Relaxed surfaces of Cs3Li2GeAsP2 (Cmcm)

Miller indices refer to the conventional cell with roughly a = 12.9 Å, b = 7.5 Å, c = 11.0 Å. A slab's termination, or an adsorbate's site, needn't be the most stable one. Unless it was free, the lattice is the bulk crystal's, which may come from another functional.

A (100) slab (4 As, 12 Cs, 4 Ge, 8 Li and 8 P atoms), relaxed in r2SCAN+rVV10:
36
Lattice="7.4765 0 0 0 11.2612 0 0 0 27.3547" pbc="T T F"
Cs 0 0 7.989
Cs 0 5.631 7.989
P 5.259 2.815 8.466
P 2.217 8.446 8.466
Li 2.904 2.815 8.822
Li 4.573 8.446 8.822
Cs 3.738 0 10.506
As 1.119 2.815 10.498
Ge 6.213 2.815 10.474
Cs 3.738 5.631 10.506
Ge 1.263 8.446 10.474
As 6.357 8.446 10.498
P 5.118 2.815 12.462
P 2.359 8.446 12.462
Cs 0 0 12.735
Li 2.575 2.815 12.665
Cs 0 5.631 12.735
Li 4.902 8.446 12.665
Cs 3.738 0 14.62
Cs 3.738 5.631 14.62
Li 6.313 2.815 14.69
Li 1.163 8.446 14.69
P 1.38 2.815 14.893
P 6.097 8.446 14.893
Cs 0 0 16.849
Cs 0 5.631 16.849
Ge 2.475 2.815 16.881
As 4.858 2.815 16.857
As 2.619 8.446 16.857
Ge 5.002 8.446 16.881
Li 6.642 2.815 18.532
Li 0.835 8.446 18.532
P 1.521 2.815 18.889
P 5.955 8.446 18.889
Cs 3.738 0 19.366
Cs 3.738 5.631 19.366

A (111) slab (8 As, 24 Cs, 8 Ge, 16 Li and 16 P atoms), relaxed in r2SCAN+rVV10 with the first 26 atoms held:
72
Lattice="13.4908 0 0 -4.0383 14.2986 0 0 0 27.5882" pbc="T T F"
Cs 9.352 6.641 11.986
Cs 7.333 13.79 11.986
P 6.473 4.321 12.257
Li 5.743 6.746 12.333
P 4.454 11.471 12.257
Li 3.724 13.895 12.333
Cs 2.729 4.49 12.8
Cs 0.71 11.64 12.8
As -1.019 4.885 13.243
As -3.038 12.034 13.243
Li -0.365 2.363 13.341
Li -2.385 9.512 13.341
Cs 9.4 2.655 13.794
Cs 7.381 9.804 13.794
Li 5.675 2.947 14.247
Li 3.655 10.096 14.247
As 6.328 0.425 14.346
As 4.309 7.574 14.346
Cs 2.58 0.819 14.788
Cs 0.561 7.968 14.788
P 12.327 0.988 15.331
Li 11.038 5.713 15.256
P 10.308 8.138 15.331
Li 9.019 12.862 15.256
Cs 7.429 5.818 15.602
Cs 5.41 12.967 15.602
Cs 8.475 8.856 8.222
Cs -3.912 13.899 8.25
Cs 4.096 5.742 8.353
As 7.825 4.679 8.5
As 6.473 11.845 8.745
Cs 11.109 3.628 9.098
Cs 2.46 12.38 9.089
Li 5.406 14.059 9.164
P 0.854 5.605 9.786
P -1.057 12.779 9.854
Li 6.762 6.021 10.218
Ge 7.564 3.405 10.438
P 6.054 8.322 10.515
Ge 5.651 10.564 10.544
P 8.355 1.289 10.594
Cs 4.475 1.577 10.622
Li -1.908 10.715 10.843
Cs 2.507 8.555 10.978
Li 0.284 3.641 11.057
P 0.914 1.347 11.447
Ge -0.447 6.381 11.423
Ge -2.377 13.516 11.508
P -1.07 8.534 11.551
P 4.36 3.925 16.037
P 2.376 11.112 16.141
Ge 1.629 13.242 16.08
Ge 3.737 6.078 16.165
Li 3.006 8.818 16.531
Cs 0.783 3.904 16.61
Li 5.198 1.744 16.745
Ge 11.13 1.895 17.044
Cs -1.185 10.882 16.967
P 8.426 11.17 16.994
P 10.727 4.137 17.073
Ge 9.217 9.054 17.15
Li 10.019 6.438 17.37
P 0.309 13.978 17.734
P 2.436 6.854 17.802
Li 7.337 12.698 18.424
Cs 0.83 0.079 18.499
Cs 5.672 8.831 18.49
As 10.308 0.614 18.843
As 8.956 7.779 19.089
Cs -0.806 6.717 19.235
Cs 3.164 12.859 19.338
Cs 8.306 3.603 19.366

A (112) slab (6 As, 18 Cs, 6 Ge, 12 Li and 12 P atoms), relaxed in r2SCAN+rVV10 with the first 22 atoms held:
54
Lattice="7.429 0 0 -0.0954 17.1403 0 0 0 29.0229" pbc="T T F"
Li 6.26 0.731 12.343
P 1.363 0.796 12.286
Li 4.931 9.196 12.435
P 2.399 9.13 12.492
Cs 7.342 4.099 13.142
Cs 3.58 12.669 13.142
Ge 1.243 7.639 13.791
P 6.381 7.617 13.811
Li 2.373 16.207 13.794
As 4.978 16.121 13.868
Cs 3.762 2.528 14.511
Cs 0 11.098 14.511
Li 5.056 5.989 15.229
As 2.451 6.074 15.155
P 1.048 14.579 15.212
Ge 6.186 14.556 15.232
Cs 0.182 0.956 15.881
Cs 3.849 9.526 15.881
P 5.03 13.066 16.531
Li 2.498 13 16.588
Li 1.264 4.325 16.68
P 6.162 4.259 16.737
P 5.951 14.206 8.568
Cs 7.213 0.369 8.714
Cs 3.51 9.37 8.782
Li 0.268 12.514 8.895
Ge 4.839 12.602 9.587
As 1.399 3.992 9.729
Li 6.401 3.425 9.839
P 2.589 12.488 9.786
Cs 3.322 15.991 9.843
Cs 0.062 7.453 10.291
As 6.131 10.862 10.692
P 4.734 2.231 10.997
Ge 2.462 2.296 10.977
Li 1.257 10.832 11.061
Cs 3.879 5.8 11.699
Cs 0.099 14.478 11.718
Cs 7.33 7.717 17.305
Cs 3.55 16.395 17.324
P 2.791 2.825 18.025
Ge 5.062 2.76 18.046
Li 6.172 11.364 17.961
As 1.298 11.334 18.331
Cs -0.062 14.742 18.732
Li 1.123 1.631 19.184
Cs 4.107 6.204 19.18
P 4.84 9.708 19.237
As 6.125 1.063 19.294
Ge 2.59 9.594 19.436
Li 7.161 9.682 20.128
Cs 3.919 12.825 20.241
Cs 0.311 4.687 20.309
P 1.478 7.99 20.455

A (001) slab (4 As, 12 Cs, 4 Ge, 8 Li and 8 P atoms), relaxed in r2SCAN+rVV10:
36
Lattice="7.429 0 0 -0.0954 12.9219 0 0 0 27.6412" pbc="T T F"
Cs 3.88 1.972 8.528
Cs 3.876 6.593 8.536
Cs 4.121 10.757 8.552
Li 1.2 2.131 10.77
P 2.694 4.28 10.79
Li 1.064 6.359 10.76
As 2.345 8.734 10.838
Ge 1.128 10.794 10.823
P 2.319 12.736 10.77
Ge 4.955 4.314 11.106
Li 5.06 8.596 11.139
Li 4.938 12.864 11.143
P 6.331 10.766 11.204
As 6.115 2.267 11.268
P 6.039 6.281 11.253
Cs 3.437 2.104 13.796
Cs 0.23 4.357 13.845
Cs 3.462 6.452 13.791
Cs -0.032 8.519 13.84
Cs 3.604 10.864 13.802
Cs 0.205 0.009 13.85
P 5.056 0.18 16.388
As 4.981 4.194 16.373
P 4.669 8.617 16.438
Ge 6.141 2.147 16.535
Li 6.062 6.519 16.498
Li 5.94 10.787 16.502
Ge 2.443 8.589 16.818
As 1.226 10.649 16.803
Li 2.603 0.102 16.881
P 0.973 2.18 16.852
Li 2.466 4.33 16.871
P 1.253 6.647 16.871
Cs 7.216 4.489 19.113
Cs 6.88 8.626 19.089
Cs 7.124 12.79 19.105

A (100) slab (6 As, 18 Cs, 6 Ge, 12 Li and 12 P atoms), relaxed in r2SCAN+rVV10 with the first 22 atoms held:
54
Lattice="7.4765 0 0 0 11.2612 0 0 0 33.7746" pbc="T T F"
Cs 0 0 12.745
Cs 0 5.631 12.745
Cs 3.738 0 14.61
Cs 3.738 5.631 14.61
Li 6.28 2.815 14.694
Li 1.197 8.446 14.694
P 1.343 2.815 14.893
P 6.134 8.446 14.893
Cs 0 0 16.887
Ge 2.47 2.815 16.887
As 4.872 2.815 16.887
Cs 0 5.631 16.887
As 2.605 8.446 16.887
Ge 5.007 8.446 16.887
P 1.343 2.815 18.882
P 6.134 8.446 18.882
Li 6.28 2.815 19.081
Li 1.197 8.446 19.081
Cs 3.738 0 19.165
Cs 3.738 5.631 19.165
Cs 0 0 21.03
Cs 0 5.631 21.03
Cs 0 0 7.988
Cs 0 5.631 7.988
P 5.256 2.815 8.465
P 2.221 8.446 8.465
Li 2.9 2.815 8.829
Li 4.576 8.446 8.829
Cs 3.738 0 10.5
As 1.113 2.815 10.506
Ge 6.206 2.815 10.474
Cs 3.738 5.631 10.5
Ge 1.271 8.446 10.474
As 6.363 8.446 10.506
P 5.106 2.815 12.46
P 2.371 8.446 12.46
Li 2.566 2.815 12.67
Li 4.911 8.446 12.67
Li 2.566 2.815 21.104
Li 4.911 8.446 21.104
P 5.106 2.815 21.315
P 2.371 8.446 21.315
Cs 3.738 0 23.274
As 1.113 2.815 23.269
Ge 6.206 2.815 23.3
Cs 3.738 5.631 23.274
Ge 1.271 8.446 23.3
As 6.363 8.446 23.269
Li 2.9 2.815 24.946
Li 4.576 8.446 24.946
P 5.256 2.815 25.309
P 2.221 8.446 25.309
Cs 0 0 25.786
Cs 0 5.631 25.786
